Relaxed structures from a DFT study of N on P's site in GaP (F-43m)

They can include metastable forms and reference structures, such as a clean host or a free molecule. Learned potentials proposed many of the starting structures, and made any amorphous part.

A periodic cell (Ga256NP255), relaxed in r2SCAN:
512
Lattice="0 0 -21.8078 0 -21.8078 0 -21.8078 0 0" pbc="T T T"
P -17.717 -20.441 -20.446
P -12.268 -20.442 -20.445
P -6.818 -20.441 -20.445
P -1.364 -20.443 -20.445
P -20.443 -17.716 -20.445
P -14.992 -17.717 -20.445
P -9.543 -17.717 -20.445
P -4.092 -17.716 -20.445
P -17.717 -14.992 -20.445
P -12.267 -14.992 -20.445
P -6.818 -14.992 -20.445
P -1.364 -14.992 -20.445
P -20.443 -12.269 -20.445
P -14.992 -12.268 -20.445
P -9.543 -12.268 -20.445
P -4.092 -12.269 -20.446
P -17.717 -9.543 -20.445
P -12.268 -9.543 -20.445
P -6.819 -9.543 -20.446
P -1.364 -9.542 -20.445
P -20.444 -6.816 -20.445
P -14.991 -6.817 -20.445
P -9.544 -6.817 -20.446
P -4.091 -6.816 -20.446
P -17.718 -4.089 -20.445
P -12.268 -4.088 -20.445
P -6.817 -4.089 -20.445
P -1.364 -4.089 -20.445
P -20.444 -1.361 -20.445
P -14.991 -1.36 -20.445
P -9.544 -1.36 -20.445
P -4.091 -1.361 -20.445
Ga -13.629 -21.805 -19.08
Ga -8.182 -21.804 -19.079
Ga -16.354 -19.079 -19.079
Ga -10.906 -19.079 -19.081
Ga -5.456 -19.078 -19.079
Ga -0.001 -19.079 -19.082
Ga -19.08 -16.354 -19.08
Ga -13.63 -16.355 -19.081
Ga -8.181 -16.354 -19.081
Ga -2.731 -16.354 -19.078
Ga -21.804 -13.631 -19.078
Ga -16.354 -13.631 -19.081
Ga -10.905 -13.63 -19.081
Ga -5.455 -13.631 -19.08
Ga -19.079 -10.907 -19.079
Ga -13.629 -10.906 -19.081
Ga -8.181 -10.906 -19.079
Ga -2.727 -10.906 -19.082
Ga -16.353 -8.181 -19.079
Ga -10.906 -8.18 -19.08
Ga -5.454 -8.179 -19.083
Ga 0 -8.179 -19.081
Ga -19.081 -5.452 -19.081
Ga -13.629 -5.456 -19.078
Ga -8.181 -5.452 -19.082
Ga -2.727 -5.452 -19.082
Ga -16.354 -2.725 -19.082
Ga -10.906 -2.721 -19.078
Ga -5.454 -2.725 -19.081
Ga 0 -2.725 -19.082
Ga -19.081 0.002 -19.083
Ga -2.728 0.002 -19.081
P -20.445 -20.443 -17.719
P -14.991 -20.441 -17.715
P -9.544 -20.439 -17.713
P -4.091 -20.442 -17.717
P -17.717 -17.716 -17.715
P -12.268 -17.716 -17.717
P -6.821 -17.716 -17.713
P -1.364 -17.716 -17.717
P -20.436 -14.991 -17.709
P -14.991 -14.993 -17.717
P -9.544 -14.992 -17.717
P -4.1 -14.994 -17.709
P -17.714 -12.269 -17.713
P -12.267 -12.269 -17.717
P -6.818 -12.269 -17.715
P -1.363 -12.269 -17.717
P -20.444 -9.543 -17.717
P -14.991 -9.546 -17.713
P -9.544 -9.543 -17.715
P -4.09 -9.542 -17.719
P -17.717 -6.816 -17.717
P -12.269 -6.824 -17.709
P -6.817 -6.815 -17.719
P -1.363 -6.816 -17.718
P -20.444 -4.089 -17.718
P -14.991 -4.089 -17.717
P -9.544 -4.088 -17.717
P -4.091 -4.088 -17.718
P -17.718 -1.362 -17.719
P -12.266 -1.353 -17.709
P -6.818 -1.361 -17.717
P -1.364 -1.361 -17.718
Ga -5.455 -21.805 -16.353
Ga -19.081 -19.08 -16.355
Ga -2.73 -19.078 -16.353
Ga -10.909 -16.351 -16.351
Ga 0.002 -16.354 -16.353
Ga -13.626 -13.634 -16.351
Ga -2.729 -13.631 -16.353
Ga -21.805 -10.907 -16.353
Ga -5.454 -10.905 -16.355
Ga -19.08 -8.18 -16.353
Ga -8.18 -8.179 -16.355
Ga -2.726 -8.179 -16.355
Ga -16.353 -5.455 -16.353
Ga -10.906 -5.454 -16.353
Ga -5.454 -5.451 -16.354
Ga 0 -5.452 -16.354
Ga -19.081 -2.726 -16.354
Ga -13.629 -2.723 -16.353
Ga -8.182 -2.722 -16.353
Ga -2.728 -2.725 -16.355
Ga -16.355 0.002 -16.355
Ga -0.001 0.002 -16.354
Ga -10.908 -21.79 -16.338
Ga -13.629 -19.077 -16.35
Ga -8.185 -19.075 -16.346
Ga -16.352 -16.353 -16.35
Ga -5.47 -16.352 -16.338
Ga -19.065 -13.633 -16.338
Ga -8.183 -13.631 -16.35
Ga -16.35 -10.91 -16.346
Ga -10.907 -10.908 -16.35
Ga -13.627 -8.195 -16.338
P -17.719 -20.443 -14.992
P -12.265 -20.416 -14.965
P -6.819 -20.441 -14.989
P -1.364 -20.441 -14.99
P -20.441 -17.716 -14.99
P -14.991 -17.716 -14.988
P -9.55 -17.71 -14.981
P -4.096 -17.716 -14.988
P -17.691 -14.99 -14.965
P -12.267 -14.992 -14.983
P -6.844 -14.995 -14.965
P -1.364 -14.992 -14.991
P -20.439 -12.269 -14.988
P -14.985 -12.275 -14.982
P -9.544 -12.269 -14.988
P -4.094 -12.269 -14.99
P -12.27 -9.569 -14.965
P -17.716 -9.544 -14.989
P -6.817 -9.541 -14.992
P -1.363 -9.543 -14.99
P -20.444 -6.816 -14.991
P -14.991 -6.821 -14.988
P -9.544 -6.819 -14.99
P -4.09 -6.815 -14.992
P -17.717 -4.089 -14.99
P -12.268 -4.089 -14.991
P -6.819 -4.088 -14.99
P -1.364 -4.088 -14.992
P -20.445 -1.362 -14.992
P -14.991 -1.358 -14.99
P -9.544 -1.356 -14.988
P -4.091 -1.361 -14.991
Ga -13.629 -21.801 -13.626
Ga -8.185 -21.798 -13.624
Ga -2.73 -21.804 -13.627
Ga -16.356 -19.08 -13.629
Ga -5.462 -19.075 -13.624
Ga 0.002 -19.079 -13.628
Ga -10.909 -19.036 -13.585
Ga -19.076 -16.353 -13.626
Ga -13.633 -16.358 -13.619
Ga -8.223 -16.351 -13.585
Ga -2.728 -16.354 -13.628
Ga -16.312 -13.634 -13.585
Ga -10.902 -13.627 -13.619
Ga -5.459 -13.631 -13.626
Ga 0.001 -13.631 -13.628
Ga -19.073 -10.91 -13.624
Ga -13.626 -10.948 -13.585
Ga -8.179 -10.904 -13.629
Ga -2.729 -10.906 -13.628
Ga -21.805 -8.181 -13.627
Ga -16.35 -8.187 -13.624
Ga -10.907 -8.184 -13.626
Ga -5.454 -8.179 -13.629
Ga -19.079 -5.455 -13.627
Ga -13.629 -5.453 -13.628
Ga -8.181 -5.454 -13.628
Ga -2.727 -5.452 -13.628
Ga -16.354 -2.723 -13.628
Ga -10.906 -2.724 -13.628
Ga -5.456 -2.722 -13.627
Ga -0.001 -2.725 -13.628
Ga -19.081 0.002 -13.629
P -20.441 -20.441 -12.264
P -14.991 -20.439 -12.265
P -9.55 -20.433 -12.258
P -4.096 -20.439 -12.265
P -17.714 -17.716 -12.265
P -6.827 -17.71 -12.258
P -1.364 -17.717 -12.266
P -20.443 -14.993 -12.265
P -4.092 -14.992 -12.265
P -17.708 -12.275 -12.259
P -6.821 -12.269 -12.265
P -1.364 -12.268 -12.266
P -14.985 -9.552 -12.259
P -20.439 -9.546 -12.265
P -9.544 -9.546 -12.265
P -4.094 -9.543 -12.264
P -17.714 -6.821 -12.265
P -12.267 -6.817 -12.265
P -6.818 -6.819 -12.264
P -1.363 -6.817 -12.265
P -20.443 -4.089 -12.265
P -14.992 -4.089 -12.266
P -9.543 -4.088 -12.266
P -4.092 -4.088 -12.265
P -17.717 -1.358 -12.264
P -12.268 -1.36 -12.265
P -6.821 -1.356 -12.265
P -1.364 -1.36 -12.265
P -12.271 -17.654 -12.202
P -14.929 -14.996 -12.202
P -9.606 -14.989 -12.202
P -12.264 -12.331 -12.202
Ga -16.353 -21.801 -10.902
Ga -10.909 -21.803 -10.899
Ga -5.47 -21.79 -10.901
Ga 0.002 -21.805 -10.903
Ga -19.076 -19.077 -10.902
Ga -13.633 -19.07 -10.907
Ga -2.728 -19.079 -10.903
Ga -8.223 -19.036 -10.9
Ga -16.345 -16.358 -10.907
Ga -5.457 -16.351 -10.899
Ga 0 -16.355 -10.904
Ga -19.078 -13.634 -10.899
Ga -8.19 -13.627 -10.907
Ga -2.727 -13.63 -10.904
Ga -16.312 -10.948 -10.9
Ga -10.902 -10.915 -10.907
Ga -5.459 -10.907 -10.902
Ga 0.001 -10.906 -10.903
Ga -19.065 -8.195 -10.901
Ga -13.626 -8.182 -10.899
Ga -8.183 -8.184 -10.902
Ga -2.729 -8.18 -10.903
Ga -21.804 -5.456 -10.903
Ga -16.354 -5.453 -10.903
Ga -10.905 -5.452 -10.904
Ga -5.455 -5.454 -10.903
Ga -19.08 -2.723 -10.903
Ga -13.63 -2.725 -10.904
Ga -8.181 -2.724 -10.903
Ga -2.731 -2.721 -10.903
Ga -11.081 -16.179 -10.727
Ga -13.454 -13.806 -10.727
P -17.691 -20.416 -9.538
P -12.268 -20.435 -9.541
P -6.844 -20.416 -9.544
P -1.364 -20.442 -9.541
P -20.443 -17.716 -9.541
P -14.929 -17.654 -9.544
P -9.606 -17.654 -9.538
P -4.092 -17.716 -9.541
P -17.71 -14.992 -9.541
N -12.267 -14.992 -9.541
P -6.825 -14.992 -9.541
P -1.364 -14.992 -9.541
P -20.443 -12.269 -9.541
P -14.929 -12.331 -9.538
P -9.606 -12.331 -9.544
P -4.092 -12.269 -9.541
P -17.691 -9.569 -9.544
P -12.268 -9.55 -9.541
P -6.844 -9.569 -9.538
P -1.364 -9.543 -9.541
P -20.436 -6.824 -9.543
P -14.991 -6.817 -9.541
P -9.544 -6.817 -9.541
P -4.1 -6.824 -9.54
P -17.717 -4.089 -9.541
P -12.268 -4.089 -9.541
P -6.818 -4.089 -9.541
P -1.364 -4.088 -9.541
P -20.436 -1.353 -9.54
P -14.991 -1.36 -9.541
P -9.544 -1.36 -9.541
P -4.1 -1.353 -9.543
Ga -13.454 -16.179 -8.355
Ga -11.081 -13.806 -8.355
Ga -19.065 -21.79 -8.181
Ga -13.626 -21.803 -8.183
Ga -8.183 -21.801 -8.18
Ga -2.729 -21.805 -8.179
Ga -10.902 -19.07 -8.176
Ga -5.459 -19.077 -8.18
Ga 0.001 -19.079 -8.179
Ga -16.312 -19.036 -8.183
Ga -19.078 -16.351 -8.183
Ga -8.19 -16.358 -8.176
Ga -2.728 -16.355 -8.179
Ga -16.345 -13.627 -8.176
Ga -5.457 -13.634 -8.183
Ga 0 -13.63 -8.179
Ga -19.076 -10.907 -8.18
Ga -13.633 -10.915 -8.176
Ga -8.223 -10.948 -8.183
Ga -2.728 -10.906 -8.179
Ga -16.353 -8.184 -8.18
Ga -10.909 -8.182 -8.183
Ga -5.47 -8.195 -8.181
Ga 0.002 -8.18 -8.179
Ga -19.08 -5.454 -8.179
Ga -13.63 -5.452 -8.179
Ga -8.181 -5.453 -8.179
Ga -2.731 -5.456 -8.18
Ga -21.804 -2.721 -8.18
Ga -16.354 -2.724 -8.179
Ga -10.905 -2.725 -8.179
Ga -5.455 -2.723 -8.179
P -12.264 -17.654 -6.88
P -14.929 -14.989 -6.88
P -9.606 -14.996 -6.88
P -12.271 -12.331 -6.88
P -20.439 -20.439 -6.818
P -14.985 -20.433 -6.824
P -9.544 -20.439 -6.817
P -4.094 -20.441 -6.818
P -17.708 -17.71 -6.824
P -6.821 -17.716 -6.817
P -1.364 -17.717 -6.816
P -20.443 -14.992 -6.817
P -4.092 -14.993 -6.817
P -17.714 -12.269 -6.818
P -6.827 -12.275 -6.824
P -1.364 -12.268 -6.816
P -9.55 -9.552 -6.824
P -20.441 -9.543 -6.818
P -14.991 -9.546 -6.818
P -4.096 -9.546 -6.818
P -17.717 -6.819 -6.818
P -12.268 -6.817 -6.817
P -6.821 -6.821 -6.818
P -1.364 -6.817 -6.817
P -20.443 -4.088 -6.817
P -14.992 -4.088 -6.816
P -9.543 -4.089 -6.816
P -4.092 -4.089 -6.817
P -17.714 -1.356 -6.818
P -12.267 -1.36 -6.817
P -6.819 -1.358 -6.818
P -1.363 -1.36 -6.817
Ga -21.805 -21.804 -5.456
Ga -16.35 -21.798 -5.458
Ga -10.907 -21.801 -5.456
Ga -19.073 -19.075 -5.458
Ga -8.18 -19.08 -5.453
Ga -2.729 -19.079 -5.455
Ga -13.626 -19.036 -5.497
Ga -16.312 -16.351 -5.497
Ga -10.902 -16.358 -5.464
Ga -5.459 -16.354 -5.456
Ga 0.001 -16.354 -5.455
Ga -19.076 -13.631 -5.456
Ga -13.633 -13.627 -5.464
Ga -8.223 -13.634 -5.497
Ga -2.728 -13.631 -5.455
Ga -16.356 -10.904 -5.453
Ga -10.909 -10.948 -5.497
Ga -5.462 -10.91 -5.458
Ga 0.002 -10.906 -5.455
Ga -19.081 -8.179 -5.454
Ga -13.629 -8.184 -5.456
Ga -8.185 -8.187 -5.458
Ga -2.73 -8.181 -5.456
Ga -16.354 -5.454 -5.455
Ga -10.906 -5.453 -5.455
Ga -5.456 -5.455 -5.456
Ga -0.001 -5.452 -5.454
Ga -19.079 -2.722 -5.456
Ga -13.629 -2.724 -5.455
Ga -8.181 -2.723 -5.455
Ga -2.727 -2.725 -5.454
Ga -5.454 0.002 -5.454
P -17.716 -20.441 -4.093
P -12.27 -20.416 -4.118
P -6.817 -20.443 -4.09
P -1.363 -20.441 -4.092
P -20.439 -17.716 -4.095
P -14.985 -17.71 -4.101
P -9.544 -17.716 -4.095
P -4.094 -17.716 -4.092
P -17.691 -14.995 -4.118
P -12.268 -14.992 -4.099
P -6.844 -14.99 -4.118
P -1.364 -14.992 -4.091
P -20.441 -12.269 -4.092
P -14.991 -12.269 -4.095
P -9.55 -12.275 -4.101
P -4.096 -12.269 -4.095
P -12.265 -9.569 -4.118
P -17.719 -9.541 -4.09
P -6.819 -9.544 -4.093
P -1.364 -9.543 -4.092
P -20.445 -6.815 -4.091
P -14.991 -6.819 -4.092
P -9.544 -6.821 -4.095
P -4.091 -6.816 -4.092
P -17.717 -4.088 -4.092
P -12.268 -4.089 -4.091
P -6.819 -4.089 -4.092
P -1.364 -4.088 -4.091
P -20.444 -1.361 -4.092
P -14.991 -1.356 -4.095
P -9.544 -1.358 -4.092
P -4.09 -1.362 -4.091
Ga -19.08 -21.805 -2.729
Ga -13.627 -21.79 -2.744
Ga -21.805 -19.078 -2.73
Ga -16.35 -19.075 -2.736
Ga -10.906 -19.077 -2.733
Ga -5.454 -19.08 -2.727
Ga -19.065 -16.352 -2.744
Ga -13.626 -16.351 -2.731
Ga -8.182 -16.354 -2.733
Ga -2.729 -16.354 -2.729
Ga -16.352 -13.631 -2.733
Ga -10.909 -13.634 -2.731
Ga -5.47 -13.633 -2.744
Ga 0.002 -13.631 -2.729
Ga -19.081 -10.905 -2.728
Ga -13.629 -10.907 -2.733
Ga -8.185 -10.91 -2.736
Ga -2.73 -10.907 -2.73
Ga -16.355 -8.179 -2.728
Ga -10.908 -8.195 -2.744
Ga -5.455 -8.18 -2.729
Ga -0.001 -8.179 -2.728
Ga -19.081 -5.451 -2.728
Ga -13.629 -5.454 -2.729
Ga -8.182 -5.455 -2.73
Ga -2.728 -5.452 -2.728
Ga -16.353 -2.722 -2.73
Ga -10.906 -2.723 -2.729
Ga -5.454 -2.726 -2.728
Ga 0 -2.725 -2.728
Ga -8.18 0.002 -2.727
Ga -2.726 0.002 -2.728
P -20.444 -20.442 -1.365
P -14.991 -20.439 -1.369
P -9.544 -20.441 -1.367
P -4.09 -20.443 -1.364
P -17.714 -17.716 -1.369
P -12.267 -17.716 -1.366
P -6.818 -17.716 -1.367
P -1.363 -17.716 -1.366
P -20.436 -14.994 -1.373
P -14.991 -14.992 -1.366
P -9.544 -14.993 -1.366
P -4.1 -14.991 -1.373
P -17.717 -12.269 -1.367
P -12.268 -12.269 -1.366
P -6.821 -12.269 -1.369
P -1.364 -12.269 -1.366
P -20.445 -9.542 -1.364
P -14.991 -9.543 -1.367
P -9.544 -9.546 -1.369
P -4.091 -9.543 -1.365
P -17.718 -6.815 -1.364
P -12.266 -6.824 -1.373
P -6.818 -6.816 -1.365
P -1.364 -6.815 -1.364
P -20.444 -4.088 -1.364
P -14.991 -4.088 -1.366
P -9.544 -4.089 -1.366
P -4.091 -4.089 -1.364
P -17.717 -1.361 -1.365
P -12.269 -1.353 -1.373
P -6.817 -1.362 -1.364
P -1.363 -1.361 -1.364
Ga -16.353 -21.804 -0.003
Ga -10.906 -21.805 -0.003
Ga -19.079 -19.078 -0.003
Ga -13.629 -19.079 -0.002
Ga -8.181 -19.079 -0.003
Ga -2.727 -19.079 0
Ga -21.804 -16.354 -0.005
Ga -16.354 -16.354 -0.002
Ga -10.905 -16.355 -0.001
Ga -5.455 -16.354 -0.003
Ga -19.08 -13.631 -0.003
Ga -13.63 -13.63 -0.001
Ga -8.181 -13.631 -0.002
Ga -2.731 -13.631 -0.005
Ga -16.354 -10.906 -0.003
Ga -10.906 -10.906 -0.002
Ga -5.456 -10.907 -0.003
Ga -0.001 -10.906 0
Ga -19.081 -8.179 0
Ga -13.629 -8.18 -0.003
Ga -8.182 -8.181 -0.003
Ga -2.728 -8.179 -0.001
Ga -16.354 -5.452 0
Ga -10.906 -5.456 -0.005
Ga -5.454 -5.452 -0.001
Ga 0 -5.452 -0.001
Ga -19.081 -2.725 -0.001
Ga -13.629 -2.721 -0.005
Ga -8.181 -2.725 0
Ga -2.727 -2.725 -0.001
Ga -5.454 0.002 0
Ga 0 0.002 -0.001
